Relaxed structures from a DFT study of B on C's site at the single Shockley stacking fault (3,1) on (0001) in SiC (P63mc); 4H polytype

They can include metastable forms, forms that only their symmetry keeps from distorting, and reference structures, such as a clean host or a free molecule. Many lattices were held, and may come from another functional. Learned potentials proposed many of the starting structures, and made any amorphous part.

A periodic cell with the fault and a point defect at one site (1 B, 143 C and 144 Si atoms, charge -1), relaxed in r2SCAN:
288
Lattice="9.2277 -5.3276 0 0 10.6552 0 -1.538 -0.8879 30.2142" pbc="T T T"
Si 4.615 -2.664 0
Si 7.691 -2.664 0
Si 0.001 0 0
Si 3.077 0 0
Si 6.153 0 0
Si 1.539 2.664 0
Si 4.615 2.664 -0.001
Si 7.691 2.664 0
Si 0.001 5.328 0
Si 3.077 5.328 0
Si 6.153 5.327 0
Si 1.539 7.992 0
C 4.615 -2.664 1.894
C 7.691 -2.664 1.894
C 0.001 0 1.893
C 3.077 0 1.893
C 6.153 0 1.893
C 1.539 2.664 1.894
C 4.615 2.664 1.893
C 7.691 2.664 1.894
C 0.001 5.328 1.894
C 3.077 5.327 1.893
C 6.153 5.327 1.894
C 1.539 7.992 1.893
Si 7.691 -4.44 2.517
Si 3.077 -1.776 2.517
Si 6.153 -1.776 2.517
Si 1.539 0.888 2.517
Si 4.615 0.888 2.517
Si 7.69 0.888 2.517
Si 0.001 3.552 2.517
Si 3.077 3.552 2.517
Si 6.153 3.551 2.517
Si 1.539 6.216 2.517
Si 4.615 6.215 2.517
Si 0.001 8.879 2.517
C 7.69 -4.44 4.402
C 3.076 -1.776 4.402
C 6.152 -1.776 4.402
C 1.539 0.888 4.402
C 4.614 0.887 4.402
C 7.69 0.887 4.402
C 0 3.551 4.402
C 3.076 3.551 4.402
C 6.152 3.551 4.402
C 1.539 6.215 4.402
C 4.614 6.215 4.402
C 0.001 8.879 4.402
Si 6.152 -3.552 5.035
Si 1.538 -0.888 5.036
Si 4.614 -0.888 5.036
Si 7.69 -0.888 5.036
Si 0 1.775 5.035
Si 3.076 1.775 5.036
Si 6.152 1.775 5.036
Si 1.538 4.439 5.035
Si 4.614 4.439 5.036
Si 7.69 4.439 5.035
Si 0 7.103 5.035
Si 3.076 7.103 5.035
C 6.152 -3.553 6.924
C 1.538 -0.889 6.925
C 4.614 -0.889 6.925
C 7.689 -0.889 6.925
C 0 1.775 6.925
C 3.076 1.775 6.925
C 6.152 1.775 6.925
C 1.538 4.439 6.925
C 4.614 4.439 6.925
C 7.69 4.439 6.925
C 0 7.103 6.924
C 3.076 7.102 6.925
Si 7.689 -4.44 7.553
Si 3.076 -1.777 7.554
Si 6.152 -1.777 7.553
Si 1.538 0.887 7.554
Si 4.614 0.887 7.554
Si 7.69 0.887 7.553
Si 0 3.551 7.554
Si 3.076 3.551 7.554
Si 6.152 3.551 7.554
Si 1.537 6.215 7.553
Si 4.614 6.215 7.553
Si 0 8.878 7.553
C 7.689 -4.44 9.434
C 3.076 -1.777 9.435
C 6.152 -1.778 9.434
C 1.537 0.887 9.435
C 4.615 0.887 9.435
C 7.691 0.888 9.434
C 0 3.551 9.435
C 3.076 3.552 9.435
C 6.152 3.552 9.435
C 1.537 6.215 9.434
C 4.615 6.216 9.434
C 0 8.877 9.434
Si 4.614 -2.664 10.074
Si 7.69 -2.665 10.073
Si -0.002 -0.002 10.07
Si 3.076 -0.001 10.072
Si 6.155 -0.002 10.07
Si 1.538 2.663 10.072
Si 4.615 2.663 10.072
Si 7.69 2.663 10.074
Si 0.001 5.327 10.073
Si 3.076 5.33 10.07
Si 6.152 5.327 10.074
Si 1.538 7.991 10.073
C 4.615 -2.663 11.962
C 7.691 -2.666 11.962
C -0.005 -0.004 11.952
C 3.076 -0.001 11.957
C 6.158 -0.004 11.952
C 1.538 2.664 11.957
C 4.615 2.664 11.957
C 7.689 2.662 11.962
C 0.002 5.327 11.962
C 3.077 5.334 11.952
C 6.151 5.327 11.962
C 1.538 7.992 11.962
Si 7.69 -4.442 12.593
Si 3.076 -1.773 12.595
Si 6.154 -1.776 12.593
Si 1.532 0.884 12.585
Si 4.621 0.884 12.585
Si 7.691 0.886 12.593
Si 0.003 3.55 12.595
Si 3.076 3.559 12.586
Si 6.15 3.55 12.595
Si 1.54 6.216 12.593
Si 4.613 6.216 12.593
Si -0.001 8.879 12.593
C 1.526 0.88 14.449
C 4.629 0.88 14.449
C 3.077 3.567 14.45
C 7.689 -4.441 14.475
C 3.077 -1.774 14.478
C 6.155 -1.777 14.475
C 7.693 0.886 14.475
C 0.003 3.55 14.478
C 6.151 3.551 14.478
C 1.539 6.218 14.475
C 4.614 6.218 14.475
C -0.001 8.878 14.475
Si 6.153 -3.552 15.106
Si 1.537 -0.883 15.109
Si 4.616 -0.883 15.109
Si 7.693 -0.889 15.108
Si 0.005 1.772 15.109
Si 3.077 1.776 15.085
Si 6.149 1.772 15.109
Si 1.544 4.438 15.109
Si 4.61 4.438 15.109
Si 7.689 4.439 15.108
Si 0.001 7.103 15.106
Si 3.077 7.105 15.108
C 6.153 -3.552 16.992
C 1.526 -0.915 16.995
C 4.628 -0.915 16.995
C 7.689 -0.887 16.995
C -0.029 1.778 16.995
B 3.078 1.776 16.995
C 6.184 1.779 16.995
C 7.693 4.441 16.995
C 1.522 4.464 16.995
C 4.633 4.465 16.995
C 0.001 7.103 16.992
C 3.077 7.101 16.995
Si 4.619 -2.672 17.619
Si 7.682 -2.664 17.619
Si 0.007 0.003 17.619
Si 3.077 -0.022 17.627
Si 6.148 0.003 17.619
Si 1.521 2.674 17.627
Si 4.634 2.675 17.627
Si 7.7 2.664 17.619
Si -0.003 5.335 17.619
Si 3.077 5.321 17.619
Si 6.158 5.335 17.619
Si 1.535 7.984 17.619
C 4.615 -2.669 19.519
C 7.687 -2.662 19.519
C 0.004 0.002 19.52
C 3.076 -0.021 19.54
C 6.149 0.002 19.52
C 1.521 2.674 19.54
C 4.632 2.674 19.54
C 7.695 2.666 19.519
C -0.003 5.33 19.519
C 3.077 5.324 19.52
C 6.156 5.331 19.519
C 1.538 7.987 19.519
Si 6.153 -3.552 20.142
Si 1.541 -0.892 20.146
Si 4.612 -0.892 20.146
Si 7.688 -0.887 20.14
Si -0.001 1.779 20.146
Si 3.077 1.775 20.12
Si 6.154 1.78 20.146
Si 1.534 4.439 20.146
Si 4.619 4.439 20.146
Si 7.693 4.441 20.14
Si 0.001 7.103 20.142
Si 3.076 7.1 20.14
C 6.152 -3.552 22.042
C 1.534 -0.891 22.046
C 4.617 -0.891 22.046
C 7.69 -0.889 22.042
C -0.004 1.773 22.047
C 3.076 1.775 22.035
C 6.155 1.773 22.047
C 1.538 4.443 22.046
C 4.614 4.444 22.046
C 7.689 4.439 22.041
C 0 7.103 22.042
C 3.076 7.104 22.041
Si 4.614 -2.665 22.66
Si 7.689 -2.665 22.66
Si -0.002 -0.002 22.661
Si 3.076 0.001 22.654
Si 6.153 -0.002 22.661
Si 1.54 2.662 22.654
Si 4.612 2.662 22.654
Si 7.69 2.663 22.66
Si 0 5.327 22.66
Si 3.076 5.329 22.661
Si 6.152 5.327 22.66
Si 1.537 7.991 22.66
C 4.614 -2.665 24.553
C 7.689 -2.664 24.553
C -0.001 -0.001 24.554
C 3.076 -0.001 24.551
C 6.152 -0.001 24.554
C 1.538 2.663 24.551
C 4.614 2.663 24.551
C 7.691 2.664 24.553
C -0.001 5.327 24.553
C 3.076 5.328 24.554
C 6.153 5.328 24.553
C 1.538 7.99 24.554
Si 7.69 -4.44 25.179
Si 3.076 -1.776 25.177
Si 6.151 -1.776 25.179
Si 1.539 0.888 25.176
Si 4.614 0.888 25.176
Si 7.689 0.888 25.179
Si 0 3.551 25.177
Si 3.076 3.551 25.176
Si 6.152 3.551 25.177
Si 1.538 6.215 25.179
Si 4.614 6.215 25.179
Si 0 8.879 25.179
C 7.69 -4.44 27.077
C 3.077 -1.776 27.075
C 6.152 -1.776 27.076
C 1.539 0.888 27.075
C 4.614 0.888 27.075
C 7.69 0.888 27.076
C 0 3.552 27.075
C 3.076 3.551 27.075
C 6.152 3.551 27.075
C 1.538 6.215 27.076
C 4.614 6.215 27.076
C 0.001 8.879 27.077
Si 4.614 -2.664 27.695
Si 7.69 -2.664 27.696
Si 0.001 0 27.695
Si 3.076 0 27.694
Si 6.152 0 27.695
Si 1.539 2.664 27.694
Si 4.614 2.664 27.694
Si 7.69 2.664 27.695
Si 0 5.327 27.695
Si 3.077 5.327 27.695
Si 6.152 5.327 27.695
Si 1.539 7.991 27.695
C 4.615 -2.664 29.585
C 7.691 -2.664 29.585
C 0.001 0 29.585
C 3.077 0 29.584
C 6.153 0 29.585
C 1.539 2.664 29.585
C 4.615 2.664 29.585
C 7.691 2.664 29.585
C 0.001 5.328 29.585
C 3.077 5.328 29.585
C 6.153 5.327 29.585
C 1.539 7.992 29.585

A periodic cell with the fault and a point defect at one site (1 B, 143 C and 144 Si atoms, charge -1), relaxed in r2SCAN:
288
Lattice="9.2277 -5.3276 0 0 10.6552 0 -1.538 -0.8879 30.2142" pbc="T T T"
Si 4.614 -2.664 0
Si 7.69 -2.664 0
Si 0 -0.001 0
Si 3.076 -0.001 0
Si 6.152 -0.001 0
Si 1.538 2.663 0
Si 4.614 2.663 0
Si 7.69 2.663 0
Si 0 5.327 0
Si 3.076 5.327 0
Si 6.152 5.327 0
Si 1.538 7.991 0
C 4.614 -2.665 1.891
C 7.69 -2.665 1.892
C 0 -0.001 1.892
C 3.076 -0.001 1.892
C 6.152 -0.001 1.891
C 1.538 2.663 1.892
C 4.614 2.663 1.891
C 7.69 2.663 1.891
C 0 5.327 1.891
C 3.076 5.327 1.891
C 6.152 5.327 1.891
C 1.538 7.991 1.891
Si 7.689 -4.44 2.517
Si 3.076 -1.777 2.517
Si 6.152 -1.777 2.517
Si 1.538 0.887 2.517
Si 4.614 0.887 2.518
Si 7.69 0.887 2.517
Si 0 3.551 2.517
Si 3.076 3.551 2.517
Si 6.152 3.551 2.517
Si 1.538 6.215 2.517
Si 4.614 6.215 2.517
Si 0 8.879 2.517
C 7.689 -4.441 4.4
C 3.075 -1.777 4.4
C 6.151 -1.777 4.4
C 1.537 0.887 4.4
C 4.613 0.887 4.401
C 7.689 0.887 4.4
C -0.001 3.551 4.4
C 3.075 3.551 4.4
C 6.151 3.551 4.399
C 1.537 6.214 4.4
C 4.613 6.214 4.4
C -0.001 8.878 4.4
Si 6.15 -3.553 5.035
Si 1.537 -0.889 5.036
Si 4.613 -0.889 5.036
Si 7.688 -0.889 5.035
Si -0.001 1.775 5.035
Si 3.075 1.775 5.036
Si 6.152 1.775 5.035
Si 1.537 4.438 5.036
Si 4.614 4.439 5.035
Si 7.689 4.438 5.036
Si -0.001 7.102 5.035
Si 3.075 7.102 5.035
C 6.15 -3.552 6.922
C 1.537 -0.889 6.923
C 4.613 -0.889 6.923
C 7.687 -0.888 6.922
C -0.001 1.775 6.923
C 3.076 1.775 6.923
C 6.153 1.776 6.922
C 1.537 4.438 6.923
C 4.615 4.439 6.922
C 7.689 4.439 6.923
C -0.001 7.101 6.922
C 3.075 7.101 6.922
Si 7.688 -4.439 7.552
Si 3.075 -1.779 7.552
Si 6.15 -1.776 7.555
Si 1.537 0.887 7.554
Si 4.615 0.888 7.552
Si 7.689 0.887 7.554
Si -0.003 3.552 7.552
Si 3.077 3.551 7.552
Si 6.152 3.551 7.555
Si 1.537 6.214 7.555
Si 4.613 6.215 7.554
Si 0 8.877 7.552
C 7.687 -4.438 9.43
C 3.076 -1.78 9.43
C 6.152 -1.776 9.436
C 1.538 0.888 9.432
C 4.617 0.889 9.43
C 7.69 0.888 9.436
C -0.003 3.553 9.43
C 3.079 3.553 9.43
C 6.152 3.552 9.436
C 1.538 6.215 9.436
C 4.614 6.215 9.436
C 0 8.875 9.43
Si 4.614 -2.664 10.074
Si 7.691 -2.665 10.074
Si -0.005 -0.003 10.066
Si 3.081 -0.003 10.066
Si 6.152 0 10.074
Si 1.538 2.669 10.066
Si 4.613 2.663 10.074
Si 7.69 2.663 10.074
Si 0 5.327 10.074
Si 3.076 5.327 10.074
Si 6.152 5.328 10.074
Si 1.538 7.992 10.074
C -0.012 -0.007 11.937
C 3.09 -0.007 11.937
C 1.539 2.679 11.937
C 4.616 -2.665 11.963
C 7.692 -2.665 11.963
C 6.155 0 11.963
C 4.614 2.663 11.963
C 7.689 2.662 11.963
C 0 5.33 11.963
C 3.078 5.33 11.963
C 6.151 5.327 11.963
C 1.539 7.993 11.963
Si 7.695 -4.443 12.595
Si 3.078 -1.771 12.595
Si 6.154 -1.776 12.593
Si 1.539 0.888 12.574
Si 4.611 0.885 12.595
Si 7.691 0.888 12.594
Si 0.006 3.55 12.595
Si 3.072 3.55 12.595
Si 6.152 3.551 12.593
Si 1.539 6.217 12.593
Si 4.615 6.216 12.594
Si 0 8.884 12.595
C 7.662 -4.436 14.481
C 3.089 -1.802 14.481
C 6.151 -1.774 14.48
B 1.539 0.888 14.481
C 4.645 0.892 14.481
C 7.692 0.888 14.481
C -0.016 3.576 14.481
C 3.095 3.576 14.481
C 6.156 3.553 14.48
C 1.54 6.213 14.48
C 4.615 6.216 14.481
C -0.01 8.853 14.481
Si 6.145 -3.55 15.101
Si 1.54 -0.907 15.111
Si 4.61 -0.884 15.098
Si 7.686 -0.881 15.101
Si -0.016 1.786 15.111
Si 3.095 1.786 15.111
Si 6.162 1.777 15.101
Si 1.54 4.434 15.099
Si 4.621 4.446 15.101
Si 7.697 4.443 15.099
Si -0.001 7.096 15.101
Si 3.08 7.096 15.101
C 6.15 -3.548 16.997
C 1.54 -0.908 17.021
C 4.614 -0.886 16.995
C 7.687 -0.886 16.997
C -0.016 1.787 17.021
C 3.096 1.787 17.021
C 6.158 1.78 16.997
C 1.54 4.437 16.995
C 4.621 4.442 16.997
C 7.694 4.441 16.995
C 0.003 7.099 16.998
C 3.077 7.099 16.997
Si 4.612 -2.662 17.619
Si 7.687 -2.661 17.63
Si 0.007 0.003 17.618
Si 3.073 0.003 17.618
Si 6.151 0.003 17.619
Si 1.54 2.658 17.618
Si 4.621 2.667 17.63
Si 7.695 2.665 17.619
Si 0.001 5.324 17.619
Si 3.079 5.324 17.619
Si 6.156 5.331 17.619
Si 1.54 7.986 17.63
C 4.613 -2.663 19.52
C 7.685 -2.66 19.529
C 0.001 0 19.522
C 3.078 0 19.522
C 6.152 0.002 19.52
C 1.539 2.664 19.522
C 4.622 2.668 19.529
C 7.694 2.664 19.52
C 0.001 5.325 19.52
C 3.078 5.325 19.52
C 6.155 5.33 19.52
C 1.539 7.984 19.528
Si 6.151 -3.55 20.144
Si 1.539 -0.89 20.141
Si 4.613 -0.887 20.142
Si 7.689 -0.887 20.144
Si 0 1.777 20.141
Si 3.079 1.777 20.141
Si 6.155 1.777 20.144
Si 1.539 4.437 20.142
Si 4.618 4.441 20.145
Si 7.693 4.44 20.142
Si 0.002 7.101 20.145
Si 3.077 7.101 20.144
C 6.151 -3.553 22.043
C 1.538 -0.889 22.041
C 4.614 -0.889 22.042
C 7.69 -0.888 22.043
C 0 1.776 22.041
C 3.077 1.776 22.042
C 6.153 1.775 22.043
C 1.538 4.439 22.042
C 4.614 4.44 22.043
C 7.69 4.439 22.042
C -0.001 7.102 22.043
C 3.077 7.102 22.043
Si 4.614 -2.665 22.661
Si 7.69 -2.664 22.659
Si 0 0 22.659
Si 3.076 -0.001 22.659
Si 6.152 -0.001 22.661
Si 1.538 2.663 22.659
Si 4.615 2.663 22.659
Si 7.69 2.663 22.661
Si 0 5.327 22.661
Si 3.076 5.327 22.661
Si 6.152 5.327 22.661
Si 1.538 7.991 22.659
C 4.614 -2.665 24.552
C 7.689 -2.664 24.551
C 0 -0.001 24.551
C 3.076 -0.001 24.551
C 6.151 -0.001 24.552
C 1.538 2.663 24.551
C 4.614 2.663 24.551
C 7.69 2.663 24.552
C 0 5.327 24.552
C 3.076 5.327 24.552
C 6.152 5.327 24.552
C 1.538 7.99 24.551
Si 7.69 -4.44 25.178
Si 3.076 -1.776 25.178
Si 6.152 -1.777 25.179
Si 1.538 0.887 25.177
Si 4.614 0.887 25.178
Si 7.69 0.887 25.179
Si 0 3.551 25.178
Si 3.076 3.551 25.178
Si 6.152 3.551 25.179
Si 1.538 6.215 25.179
Si 4.614 6.215 25.179
Si 0 8.879 25.178
C 7.69 -4.441 27.074
C 3.076 -1.777 27.074
C 6.152 -1.777 27.074
C 1.538 0.887 27.074
C 4.614 0.887 27.074
C 7.689 0.887 27.074
C 0 3.551 27.074
C 3.076 3.551 27.074
C 6.151 3.551 27.074
C 1.538 6.215 27.074
C 4.614 6.215 27.074
C 0 8.879 27.074
Si 4.614 -2.665 27.696
Si 7.69 -2.665 27.696
Si 0 -0.001 27.696
Si 3.076 -0.001 27.695
Si 6.152 -0.001 27.696
Si 1.538 2.663 27.695
Si 4.614 2.663 27.696
Si 7.69 2.663 27.696
Si 0 5.327 27.696
Si 3.076 5.327 27.696
Si 6.152 5.327 27.696
Si 1.538 7.991 27.696
C 4.614 -2.664 29.583
C 7.69 -2.664 29.583
C 0 0 29.583
C 3.076 -0.001 29.583
C 6.152 0 29.583
C 1.538 2.663 29.583
C 4.614 2.663 29.583
C 7.69 2.663 29.583
C 0 5.327 29.583
C 3.076 5.327 29.583
C 6.152 5.327 29.583
C 1.538 7.991 29.583

A periodic cell with the fault and a point defect at one site (1 B, 143 C and 144 Si atoms, charge -1), relaxed in r2SCAN:
288
Lattice="9.2277 -5.3276 0 0 10.6552 0 -1.538 -0.8879 30.2142" pbc="T T T"
Si 4.615 -2.665 0
Si 7.691 -2.665 0
Si 0.001 -0.001 0
Si 3.077 -0.001 -0.001
Si 6.152 -0.001 0
Si 1.539 2.663 -0.001
Si 4.615 2.663 0
Si 7.691 2.663 0
Si 0.001 5.326 0
Si 3.077 5.326 0
Si 6.153 5.327 0
Si 1.539 7.99 0
C 4.615 -2.664 1.896
C 7.691 -2.664 1.896
C 0.001 -0.001 1.895
C 3.077 -0.001 1.895
C 6.153 0 1.896
C 1.539 2.663 1.895
C 4.615 2.663 1.895
C 7.691 2.663 1.896
C 0.001 5.327 1.896
C 3.077 5.327 1.896
C 6.153 5.327 1.896
C 1.539 7.991 1.896
Si 7.691 -4.44 2.517
Si 3.077 -1.776 2.517
Si 6.153 -1.776 2.517
Si 1.539 0.887 2.517
Si 4.615 0.887 2.517
Si 7.691 0.887 2.517
Si 0.001 3.551 2.517
Si 3.077 3.551 2.517
Si 6.153 3.551 2.517
Si 1.539 6.215 2.517
Si 4.615 6.215 2.517
Si 0.001 8.879 2.517
C 7.69 -4.44 4.404
C 3.076 -1.776 4.404
C 6.152 -1.776 4.404
C 1.538 0.887 4.404
C 4.614 0.887 4.404
C 7.69 0.887 4.404
C 0.001 3.551 4.404
C 3.076 3.551 4.404
C 6.152 3.551 4.404
C 1.538 6.215 4.404
C 4.614 6.215 4.404
C 0.001 8.879 4.404
Si 6.152 -3.552 5.035
Si 1.538 -0.889 5.035
Si 4.614 -0.888 5.035
Si 7.69 -0.888 5.035
Si 0 1.775 5.035
Si 3.076 1.775 5.035
Si 6.152 1.775 5.035
Si 1.538 4.439 5.035
Si 4.614 4.439 5.035
Si 7.69 4.439 5.035
Si 0 7.103 5.035
Si 3.076 7.103 5.035
C 6.151 -3.552 6.927
C 1.538 -0.888 6.927
C 4.614 -0.888 6.926
C 7.689 -0.888 6.926
C 0 1.775 6.927
C 3.076 1.775 6.927
C 6.151 1.775 6.926
C 1.538 4.439 6.926
C 4.613 4.439 6.926
C 7.689 4.439 6.927
C 0 7.103 6.927
C 3.076 7.103 6.926
Si 7.689 -4.44 7.553
Si 3.076 -1.776 7.553
Si 6.152 -1.776 7.552
Si 1.538 0.888 7.553
Si 4.614 0.887 7.553
Si 7.689 0.887 7.552
Si 0 3.551 7.553
Si 3.075 3.551 7.553
Si 6.151 3.551 7.553
Si 1.538 6.215 7.552
Si 4.613 6.215 7.552
Si 0 8.879 7.553
C 7.689 -4.44 9.436
C 3.076 -1.776 9.436
C 6.152 -1.776 9.436
C 1.538 0.888 9.436
C 4.614 0.887 9.436
C 7.689 0.888 9.435
C 0 3.552 9.436
C 3.075 3.552 9.436
C 6.151 3.551 9.436
C 1.538 6.215 9.436
C 4.613 6.215 9.436
C 0 8.879 9.436
Si 4.615 -2.665 10.071
Si 7.69 -2.664 10.071
Si 0 0 10.071
Si 3.076 0 10.071
Si 6.152 0 10.072
Si 1.538 2.664 10.071
Si 4.612 2.663 10.071
Si 7.689 2.663 10.071
Si 0 5.329 10.071
Si 3.076 5.328 10.072
Si 6.151 5.327 10.071
Si 1.538 7.991 10.071
C 4.617 -2.665 11.958
C 7.691 -2.663 11.958
C 0 0 11.958
C 3.077 -0.001 11.959
C 6.152 0 11.962
C 1.538 2.665 11.959
C 4.612 2.662 11.958
C 7.689 2.664 11.958
C 0 5.331 11.958
C 3.076 5.328 11.962
C 6.152 5.327 11.958
C 1.539 7.992 11.958
Si 7.69 -4.439 12.589
Si 3.079 -1.778 12.587
Si 6.153 -1.777 12.592
Si 1.539 0.888 12.589
Si 4.613 0.887 12.592
Si 7.69 0.889 12.592
Si 0 3.555 12.587
Si 3.075 3.551 12.592
Si 6.149 3.55 12.587
Si 1.538 6.217 12.592
Si 4.615 6.215 12.592
Si 0 8.879 12.589
C 7.69 -4.439 14.467
C 3.083 -1.779 14.463
C 6.155 -1.776 14.474
C 1.539 0.888 14.467
C 4.613 0.887 14.474
C 7.69 0.89 14.474
C 6.147 3.549 14.463
C 0.001 3.559 14.463
C 3.075 3.551 14.474
C 1.539 6.218 14.474
C 4.616 6.215 14.474
C 0.001 8.879 14.467
Si 6.156 -3.553 15.108
Si 1.545 -0.891 15.097
Si 4.615 -0.89 15.105
Si 7.692 -0.886 15.105
Si 0.001 1.783 15.097
Si 3.073 1.774 15.108
Si 6.15 1.777 15.105
Si 1.537 4.442 15.105
Si 4.614 4.438 15.105
Si 7.685 4.436 15.097
Si 0.001 7.107 15.108
Si 3.079 7.104 15.105
C 6.156 -3.554 16.991
C 1.552 -0.896 16.959
C 4.617 -0.891 16.988
C 7.691 -0.885 16.988
C 0.001 1.79 16.959
C 3.073 1.773 16.991
C 6.149 1.774 16.988
C 1.538 4.443 16.988
C 4.612 4.437 16.988
C 7.677 4.432 16.959
C 0.001 7.107 16.991
C 3.08 7.102 16.988
Si 4.618 -2.666 17.625
Si 7.698 -2.665 17.626
Si 0 -0.001 17.601
Si 3.072 -0.007 17.626
Si 6.152 -0.001 17.624
Si 1.531 2.663 17.626
Si 4.611 2.661 17.625
Si 7.687 2.67 17.625
Si 0.001 5.332 17.625
Si 3.077 5.327 17.623
Si 6.157 5.321 17.626
Si 1.542 7.998 17.626
C 4.619 -2.667 19.517
C 7.681 -2.636 19.517
B 0 -0.001 19.52
C 3.106 -0.007 19.517
C 6.152 -0.001 19.515
C 7.67 2.64 19.516
C 1.548 2.691 19.517
C 4.61 2.66 19.517
C 0.001 5.332 19.517
C 3.076 5.327 19.514
C 6.122 5.321 19.516
C 1.558 7.968 19.517
Si 6.161 -3.558 20.138
Si 4.624 -0.891 20.141
Si 7.687 -0.88 20.14
Si 3.068 1.77 20.138
Si 6.146 1.768 20.14
Si 1.542 4.448 20.14
Si 4.604 4.437 20.14
Si 0.001 7.113 20.138
Si 3.083 7.095 20.14
Si 1.555 -0.899 20.153
Si 0 1.795 20.153
Si 7.673 4.429 20.153
C 6.156 -3.556 22.041
C 4.619 -0.892 22.041
C 7.689 -0.884 22.041
C 3.072 1.772 22.041
C 6.148 1.771 22.041
C 1.539 4.443 22.041
C 4.609 4.436 22.041
C 0 7.107 22.041
C 3.08 7.099 22.041
C 1.556 -0.9 22.064
C 0 1.795 22.064
C 7.672 4.427 22.064
Si 0 -0.002 22.639
Si 4.618 -2.668 22.657
Si 7.692 -2.661 22.663
Si 3.079 -0.006 22.663
Si 6.152 -0.002 22.66
Si 1.535 2.666 22.664
Si 4.61 2.66 22.657
Si 7.685 2.662 22.663
Si 0 5.33 22.657
Si 3.076 5.326 22.66
Si 6.15 5.322 22.663
Si 1.543 7.99 22.663
C 0 -0.002 24.548
C 4.614 -2.665 24.553
C 7.686 -2.663 24.558
C 3.08 0 24.558
C 6.152 -0.002 24.555
C 1.542 2.665 24.558
C 4.614 2.662 24.553
C 7.69 2.658 24.558
C 0 5.326 24.553
C 3.076 5.326 24.555
C 6.148 5.328 24.558
C 1.539 7.985 24.558
Si 7.691 -4.442 25.175
Si 3.076 -1.777 25.178
Si 6.151 -1.777 25.18
Si 1.537 0.885 25.175
Si 4.615 0.887 25.18
Si 7.691 0.885 25.18
Si 0 3.55 25.178
Si 3.078 3.55 25.18
Si 6.152 3.55 25.178
Si 1.538 6.213 25.18
Si 4.613 6.215 25.18
Si 0 8.879 25.175
C 7.69 -4.441 27.077
C 3.076 -1.777 27.078
C 6.151 -1.777 27.079
C 1.538 0.886 27.077
C 4.616 0.887 27.079
C 7.691 0.885 27.079
C 0 3.55 27.078
C 3.078 3.551 27.079
C 6.152 3.55 27.078
C 1.538 6.213 27.079
C 4.613 6.215 27.079
C 0.001 8.878 27.077
Si 4.614 -2.665 27.697
Si 7.69 -2.666 27.694
Si 0.001 -0.002 27.694
Si 3.076 -0.001 27.694
Si 6.152 -0.001 27.697
Si 1.539 2.662 27.694
Si 4.615 2.663 27.696
Si 7.691 2.662 27.694
Si 0.001 5.325 27.696
Si 3.077 5.326 27.697
Si 6.152 5.327 27.695
Si 1.538 7.99 27.695
C 4.615 -2.665 29.588
C 7.691 -2.665 29.587
C 0.001 -0.001 29.587
C 3.077 -0.001 29.587
C 6.153 -0.001 29.588
C 1.539 2.663 29.587
C 4.615 2.663 29.588
C 7.691 2.663 29.587
C 0.001 5.326 29.588
C 3.077 5.327 29.588
C 6.153 5.327 29.587
C 1.539 7.99 29.587
